Relaxed structures from a DFT study of CH2CCHCCH2 adsorbed on Si-terminated PtSi(011) (axes b < a < c)

They can include metastable forms and reference structures, such as a clean host or a free molecule. Learned potentials proposed many of the starting structures, and made any amorphous part.

A slab (C5H5Pt48Si48), relaxed in rev-vdW-DF2 with the first 48 atoms held:
106
Lattice="13.2958 0 0 -5.9615 11.8844 0 0 0 25" pbc="T T F"
Si 6.135 1.099 6
Si 12.101 1.52 6
Si 1.321 4.07 6
Si 7.286 4.491 6
Si -3.494 7.041 6
Si 2.472 7.462 6
Si 4.988 10.012 6
Si -2.342 10.433 6
Pt 3.877 0.831 6.859
Pt 8.06 2.352 6.859
Pt -0.938 3.802 6.859
Pt 3.245 5.323 6.859
Pt 7.544 6.773 6.859
Pt -1.569 8.294 6.859
Pt 2.729 9.744 6.859
Pt 6.912 11.265 6.859
Pt 10.164 0.376 7.21
Pt 1.167 1.826 7.21
Pt 5.35 3.347 7.21
Pt 9.648 4.797 7.21
Pt 0.535 6.318 7.21
Pt 4.834 7.768 7.21
Pt -4.279 9.289 7.21
Pt 0.019 10.739 7.21
Si 7.906 0.108 8.069
Si 10.422 2.658 8.069
Si 3.091 3.079 8.069
Si 5.607 5.629 8.069
Si -1.723 6.051 8.069
Si 0.793 8.601 8.069
Si 6.758 9.022 8.069
Si -4.021 11.572 8.069
Si 4.608 0.151 9.099
Si 7.124 2.701 9.099
Si -0.206 3.122 9.099
Si 2.31 5.672 9.099
Si 8.275 6.093 9.099
Si -2.505 8.643 9.099
Si 3.461 9.065 9.099
Si 5.977 11.615 9.099
Pt 0.567 0.984 9.958
Pt 4.866 2.433 9.958
Pt 9.049 3.955 9.958
Pt 0.051 5.405 9.958
Pt 4.234 6.926 9.958
Pt 8.533 8.376 9.958
Pt -0.58 9.897 9.958
Pt 3.719 11.347 9.958
Pt 2.124 3.465 10.241
Pt 6.957 0.469 10.258
Pt 11.172 1.964 10.261
Pt 6.359 4.933 10.285
Pt -2.677 6.416 10.266
Pt 1.545 7.909 10.265
Pt 5.808 9.387 10.271
Pt -3.271 10.867 10.259
Si 2.861 1.305 11.021
Si 8.941 1.639 11.128
Si -1.978 4.27 11.119
Si 4.125 4.619 11.121
Si 6.51 7.243 11.131
Si -0.685 7.577 11.122
Si 1.704 10.21 11.115
Si 7.794 10.545 11.132
Si -0.458 1.224 12.301
Si 5.537 1.634 12.286
Si 8.014 4.193 12.3
Si 0.712 4.624 12.274
Si 3.247 7.17 12.293
Si 9.175 7.585 12.302
Si -1.585 10.094 12.269
Si 4.395 10.566 12.296
Pt 1.548 2.423 12.941
Pt 10.01 5.399 13.037
Pt 0.913 6.918 13.044
Pt 0.393 11.326 13.025
Pt 3.578 0.387 13.067
Pt 10.53 0.982 13.067
Pt 5.676 3.903 13.122
Pt 5.218 8.393 13.057
Pt -3.93 9.88 13.095
Pt 7.829 1.899 13.213
Pt -1.244 3.404 13.199
Pt 3.026 4.881 13.209
Pt 7.213 6.348 13.215
Pt -1.802 7.834 13.204
Pt 2.432 9.334 13.195
Pt 6.718 10.844 13.248
Si 1.378 0.239 14.111
Si 3.703 2.653 14.093
Si 9.768 3.154 14.165
Si -1.003 5.689 14.164
Si 4.94 6.12 14.179
Si 7.478 8.651 14.173
Si 0.15 9.074 14.162
Si 2.648 11.62 14.165
C 3.624 2.204 15.93
C 1.487 0.663 15.951
H 5.4 3.349 16.365
H 7.031 11.443 16.434
C 2.569 1.424 16.498
C 0.541 0.145 16.802
C 4.595 2.722 16.752
H 2.581 1.422 17.6
H 4.601 2.507 17.825
H 0.598 0.313 17.881

A slab (C5H5Pt48Si48), relaxed in rev-vdW-DF2 with the first 48 atoms held:
106
Lattice="13.2958 0 0 -5.9615 11.8844 0 0 0 25" pbc="T T F"
Si 6.135 1.099 6
Si 12.101 1.52 6
Si 1.321 4.07 6
Si 7.286 4.491 6
Si -3.494 7.041 6
Si 2.472 7.462 6
Si 4.988 10.012 6
Si -2.342 10.433 6
Pt 3.877 0.831 6.859
Pt 8.06 2.352 6.859
Pt -0.938 3.802 6.859
Pt 3.245 5.323 6.859
Pt 7.544 6.773 6.859
Pt -1.569 8.294 6.859
Pt 2.729 9.744 6.859
Pt 6.912 11.265 6.859
Pt 10.164 0.376 7.21
Pt 1.167 1.826 7.21
Pt 5.35 3.347 7.21
Pt 9.648 4.797 7.21
Pt 0.535 6.318 7.21
Pt 4.834 7.768 7.21
Pt -4.279 9.289 7.21
Pt 0.019 10.739 7.21
Si 7.906 0.108 8.069
Si 10.422 2.658 8.069
Si 3.091 3.079 8.069
Si 5.607 5.629 8.069
Si -1.723 6.051 8.069
Si 0.793 8.601 8.069
Si 6.758 9.022 8.069
Si -4.021 11.572 8.069
Si 4.608 0.151 9.099
Si 7.124 2.701 9.099
Si -0.206 3.122 9.099
Si 2.31 5.672 9.099
Si 8.275 6.093 9.099
Si -2.505 8.643 9.099
Si 3.461 9.065 9.099
Si 5.977 11.615 9.099
Pt 0.567 0.984 9.958
Pt 4.866 2.433 9.958
Pt 9.049 3.955 9.958
Pt 0.051 5.405 9.958
Pt 4.234 6.926 9.958
Pt 8.533 8.376 9.958
Pt -0.58 9.897 9.958
Pt 3.719 11.347 9.958
Pt 1.545 7.916 10.247
Pt 6.943 0.468 10.254
Pt 11.184 1.966 10.257
Pt 2.133 3.446 10.258
Pt 6.36 4.939 10.259
Pt -2.671 6.404 10.281
Pt 5.805 9.384 10.265
Pt -3.271 10.884 10.268
Si 2.831 1.307 11.121
Si 8.935 1.643 11.063
Si 4.129 4.609 11.115
Si 6.516 7.241 11.124
Si -0.698 7.601 11.115
Si 1.696 10.213 11.119
Si 7.791 10.558 11.12
Si -1.936 4.254 11.156
Si -0.461 1.25 12.306
Si 5.492 1.651 12.278
Si 8.05 4.211 12.296
Si 0.699 4.622 12.293
Si 3.251 7.165 12.278
Si 9.216 7.573 12.283
Si -1.595 10.141 12.29
Si 4.369 10.539 12.286
Pt 10.507 0.969 13.013
Pt 1.517 2.442 13.039
Pt 5.726 3.954 13.044
Pt 0.918 6.953 12.989
Pt 5.221 8.369 13.049
Pt -3.918 9.892 13.041
Pt 0.374 11.349 13.02
Pt 7.813 1.879 13.131
Pt 10.032 5.386 13.079
Pt 3.546 0.433 13.203
Pt 3.019 4.872 13.194
Pt 7.253 6.377 13.212
Pt -1.788 7.869 13.231
Pt 2.424 9.334 13.197
Pt 6.669 10.827 13.191
Pt -1.251 3.425 13.368
Si 9.729 3.091 14.072
Si -0.93 5.786 14.139
Si 2.65 11.625 14.142
Si 1.27 0.174 14.162
Si 3.803 2.724 14.167
Si 4.963 6.106 14.158
Si 7.486 8.677 14.16
Si 0.153 9.11 14.165
C -1.23 3.828 15.521
H 0.774 4.728 15.556
C -0.287 4.946 15.756
C 9.768 3.037 15.941
H 7.78 2.357 16.323
C 11.035 3.578 16.371
C 8.736 2.683 16.736
H -0.414 5.488 16.706
H 11.127 3.931 17.41
H 8.82 2.714 17.827

A slab (C5H5Pt48Si48), relaxed in rev-vdW-DF2 with the first 48 atoms held:
106
Lattice="13.2958 0 0 -5.9615 11.8844 0 0 0 25" pbc="T T F"
Si 6.135 1.099 6
Si 12.101 1.52 6
Si 1.321 4.07 6
Si 7.286 4.491 6
Si -3.494 7.041 6
Si 2.472 7.462 6
Si 4.988 10.012 6
Si -2.342 10.433 6
Pt 3.877 0.831 6.859
Pt 8.06 2.352 6.859
Pt -0.938 3.802 6.859
Pt 3.245 5.323 6.859
Pt 7.544 6.773 6.859
Pt -1.569 8.294 6.859
Pt 2.729 9.744 6.859
Pt 6.912 11.265 6.859
Pt 10.164 0.376 7.21
Pt 1.167 1.826 7.21
Pt 5.35 3.347 7.21
Pt 9.648 4.797 7.21
Pt 0.535 6.318 7.21
Pt 4.834 7.768 7.21
Pt -4.279 9.289 7.21
Pt 0.019 10.739 7.21
Si 7.906 0.108 8.069
Si 10.422 2.658 8.069
Si 3.091 3.079 8.069
Si 5.607 5.629 8.069
Si -1.723 6.051 8.069
Si 0.793 8.601 8.069
Si 6.758 9.022 8.069
Si -4.021 11.572 8.069
Si 4.608 0.151 9.099
Si 7.124 2.701 9.099
Si -0.206 3.122 9.099
Si 2.31 5.672 9.099
Si 8.275 6.093 9.099
Si -2.505 8.643 9.099
Si 3.461 9.065 9.099
Si 5.977 11.615 9.099
Pt 0.567 0.984 9.958
Pt 4.866 2.433 9.958
Pt 9.049 3.955 9.958
Pt 0.051 5.405 9.958
Pt 4.234 6.926 9.958
Pt 8.533 8.376 9.958
Pt -0.58 9.897 9.958
Pt 3.719 11.347 9.958
Pt 1.547 7.926 10.208
Pt 6.949 0.48 10.262
Pt 11.171 1.973 10.264
Pt 2.144 3.429 10.255
Pt 6.36 4.942 10.285
Pt -2.684 6.423 10.295
Pt 5.815 9.379 10.268
Pt -3.265 10.871 10.252
Si 2.868 1.283 11.117
Si 8.938 1.644 11.125
Si -2 4.278 11.12
Si 6.543 7.235 11.139
Si -0.705 7.615 11.117
Si 1.7 10.219 11.109
Si 7.81 10.54 11.124
Si 4.122 4.598 11.171
Si 0.735 4.582 12.213
Si -0.433 1.188 12.273
Si 5.542 1.667 12.296
Si 8.064 4.218 12.324
Si 3.284 7.146 12.263
Si 9.259 7.539 12.324
Si -1.554 10.105 12.322
Si 4.405 10.551 12.282
Pt 0.948 6.976 12.852
Pt 10.549 0.975 13.028
Pt 1.546 2.386 12.994
Pt 5.226 8.348 13.049
Pt -3.868 9.862 13.039
Pt 0.414 11.349 13.038
Pt 5.708 3.972 13.105
Pt 3.602 0.417 13.204
Pt 7.842 1.915 13.208
Pt -1.218 3.376 13.164
Pt 10.068 5.354 13.162
Pt 2.457 9.35 13.179
Pt 6.702 10.785 13.204
Pt 2.95 4.873 13.338
Pt 7.269 6.385 13.262
Pt -1.722 7.802 13.287
Si 1.312 0.149 14.138
Si -0.737 5.646 14.114
Si 3.835 2.706 14.195
Si 9.803 3.113 14.17
Si 4.944 6.117 14.171
Si 7.519 8.654 14.161
Si 0.203 9.073 14.158
Si 2.682 11.635 14.159
C 2.005 5.469 15.201
C 0.544 5.22 15.552
H 0.374 4.152 15.776
C 4.232 6.418 15.897
C 2.818 6.117 16.081
H 0.276 5.796 16.456
H 6.068 7.156 16.715
C 5.013 6.924 16.879
H 2.389 6.45 17.04
H 4.62 7.114 17.882

A slab (C5H5Pt48Si48), relaxed in rev-vdW-DF2 with the first 48 atoms held:
106
Lattice="13.2958 0 0 -5.9615 11.8844 0 0 0 25" pbc="T T F"
Si 6.135 1.099 6
Si 12.101 1.52 6
Si 1.321 4.07 6
Si 7.286 4.491 6
Si -3.494 7.041 6
Si 2.472 7.462 6
Si 4.988 10.012 6
Si -2.342 10.433 6
Pt 3.877 0.831 6.859
Pt 8.06 2.352 6.859
Pt -0.938 3.802 6.859
Pt 3.245 5.323 6.859
Pt 7.544 6.773 6.859
Pt -1.569 8.294 6.859
Pt 2.729 9.744 6.859
Pt 6.912 11.265 6.859
Pt 10.164 0.376 7.21
Pt 1.167 1.826 7.21
Pt 5.35 3.347 7.21
Pt 9.648 4.797 7.21
Pt 0.535 6.318 7.21
Pt 4.834 7.768 7.21
Pt -4.279 9.289 7.21
Pt 0.019 10.739 7.21
Si 7.906 0.108 8.069
Si 10.422 2.658 8.069
Si 3.091 3.079 8.069
Si 5.607 5.629 8.069
Si -1.723 6.051 8.069
Si 0.793 8.601 8.069
Si 6.758 9.022 8.069
Si -4.021 11.572 8.069
Si 4.608 0.151 9.099
Si 7.124 2.701 9.099
Si -0.206 3.122 9.099
Si 2.31 5.672 9.099
Si 8.275 6.093 9.099
Si -2.505 8.643 9.099
Si 3.461 9.065 9.099
Si 5.977 11.615 9.099
Pt 0.567 0.984 9.958
Pt 4.866 2.433 9.958
Pt 9.049 3.955 9.958
Pt 0.051 5.405 9.958
Pt 4.234 6.926 9.958
Pt 8.533 8.376 9.958
Pt -0.58 9.897 9.958
Pt 3.719 11.347 9.958
Pt 6.35 4.941 10.245
Pt 5.793 9.376 10.241
Pt 6.946 0.454 10.266
Pt 11.191 1.958 10.252
Pt 2.135 3.439 10.281
Pt -2.684 6.41 10.284
Pt 1.547 7.92 10.268
Pt -3.267 10.89 10.27
Si 8.925 1.663 11.033
Si 2.851 1.3 11.134
Si -1.957 4.276 11.109
Si 4.118 4.62 11.122
Si 6.516 7.239 11.118
Si -0.684 7.587 11.126
Si 7.789 10.54 11.125
Si 1.7 10.207 11.164
Si -0.388 1.223 12.279
Si 5.486 1.649 12.252
Si 8.018 4.217 12.28
Si 0.734 4.654 12.298
Si 3.23 7.197 12.296
Si 9.217 7.585 12.292
Si -1.565 10.142 12.289
Si 4.406 10.571 12.293
Pt 10.576 1.067 12.909
Pt 5.7 3.975 13.021
Pt 0.942 6.99 13.049
Pt 5.211 8.366 13.021
Pt 7.771 1.902 13.069
Pt 1.534 2.418 13.104
Pt 10.001 5.377 13.108
Pt -3.875 9.901 13.055
Pt 0.382 11.316 13.076
Pt 3.61 0.449 13.24
Pt -1.205 3.456 13.194
Pt 3.003 4.88 13.204
Pt 7.246 6.385 13.214
Pt -1.788 7.842 13.212
Pt 2.491 9.434 13.307
Pt 6.692 10.817 13.283
Si 9.735 3.088 14.041
Si 1.377 0.162 14.167
Si 3.837 2.74 14.169
Si -0.976 5.711 14.173
Si 4.953 6.117 14.161
Si 7.548 8.649 14.15
Si 0.155 9.095 14.171
Si 2.766 11.772 14.15
C 10.101 0.774 15.169
C 6.46 11.575 15.265
C 9.657 2.156 15.714
C 11.347 0.333 15.793
C -5.476 11.71 15.857
H 8.656 2.178 16.167
H -5.025 10.743 16.151
H 10.392 2.542 16.438
H 0.582 0.557 16.674
H 11.495 0.738 16.809

A slab (C5H5Pt48Si48), relaxed in rev-vdW-DF2 with the first 48 atoms held:
106
Lattice="13.2958 0 0 -5.9615 11.8844 0 0 0 25" pbc="T T F"
Si 6.135 1.099 6
Si 12.101 1.52 6
Si 1.321 4.07 6
Si 7.286 4.491 6
Si -3.494 7.041 6
Si 2.472 7.462 6
Si 4.988 10.012 6
Si -2.342 10.433 6
Pt 3.877 0.831 6.859
Pt 8.06 2.352 6.859
Pt -0.938 3.802 6.859
Pt 3.245 5.323 6.859
Pt 7.544 6.773 6.859
Pt -1.569 8.294 6.859
Pt 2.729 9.744 6.859
Pt 6.912 11.265 6.859
Pt 10.164 0.376 7.21
Pt 1.167 1.826 7.21
Pt 5.35 3.347 7.21
Pt 9.648 4.797 7.21
Pt 0.535 6.318 7.21
Pt 4.834 7.768 7.21
Pt -4.279 9.289 7.21
Pt 0.019 10.739 7.21
Si 7.906 0.108 8.069
Si 10.422 2.658 8.069
Si 3.091 3.079 8.069
Si 5.607 5.629 8.069
Si -1.723 6.051 8.069
Si 0.793 8.601 8.069
Si 6.758 9.022 8.069
Si -4.021 11.572 8.069
Si 4.608 0.151 9.099
Si 7.124 2.701 9.099
Si -0.206 3.122 9.099
Si 2.31 5.672 9.099
Si 8.275 6.093 9.099
Si -2.505 8.643 9.099
Si 3.461 9.065 9.099
Si 5.977 11.615 9.099
Pt 0.567 0.984 9.958
Pt 4.866 2.433 9.958
Pt 9.049 3.955 9.958
Pt 0.051 5.405 9.958
Pt 4.234 6.926 9.958
Pt 8.533 8.376 9.958
Pt -0.58 9.897 9.958
Pt 3.719 11.347 9.958
Pt 11.185 1.981 10.205
Pt 6.947 0.475 10.291
Pt 2.145 3.437 10.273
Pt 6.353 4.917 10.256
Pt -2.674 6.411 10.254
Pt 1.543 7.904 10.263
Pt 5.827 9.43 10.256
Pt -3.297 10.875 10.292
Si 6.565 7.232 10.994
Si 2.862 1.289 11.131
Si 8.927 1.669 11.092
Si -1.947 4.268 11.101
Si -0.688 7.577 11.126
Si 1.661 10.209 11.123
Si 4.128 4.59 11.152
Si 7.777 10.58 11.298
Si 4.392 10.525 12.208
Si -0.379 1.178 12.288
Si 5.566 1.588 12.314
Si 8.083 4.117 12.279
Si 0.767 4.592 12.306
Si 3.192 7.089 12.296
Si 9.229 7.588 12.294
Si -1.588 10.121 12.336
Pt 10.581 0.994 12.832
Pt 5.194 8.288 12.773
Pt 10.05 5.372 13.012
Pt 1.577 2.405 13.065
Pt 5.75 3.883 13.066
Pt 7.297 6.313 13.053
Pt 0.917 6.895 13.056
Pt 0.43 11.295 13.133
Pt 3.594 0.393 13.221
Pt -1.204 3.38 13.173
Pt -1.78 7.819 13.214
Pt 2.44 9.309 13.178
Pt -3.964 9.858 13.167
Pt 7.902 1.86 13.256
Pt 3.086 4.855 13.296
Pt 6.512 10.804 13.573
Si 9.829 3.119 14.137
Si 5.114 6.117 14.13
Si 2.86 11.599 14.089
Si 1.289 0.161 14.179
Si 3.862 2.673 14.209
Si -0.994 5.652 14.174
Si 7.268 8.525 14.159
Si 0.153 9.053 14.185
C 5.247 10.546 15.273
C 6.007 8.205 15.562
C 4.138 11.464 15.617
H 10.412 0.634 15.707
C 5.573 6.835 15.925
C 5.251 9.32 15.945
H 6.367 6.165 16.283
H 3.605 11.147 16.529
H 4.719 6.821 16.617
H 4.509 9.181 16.747
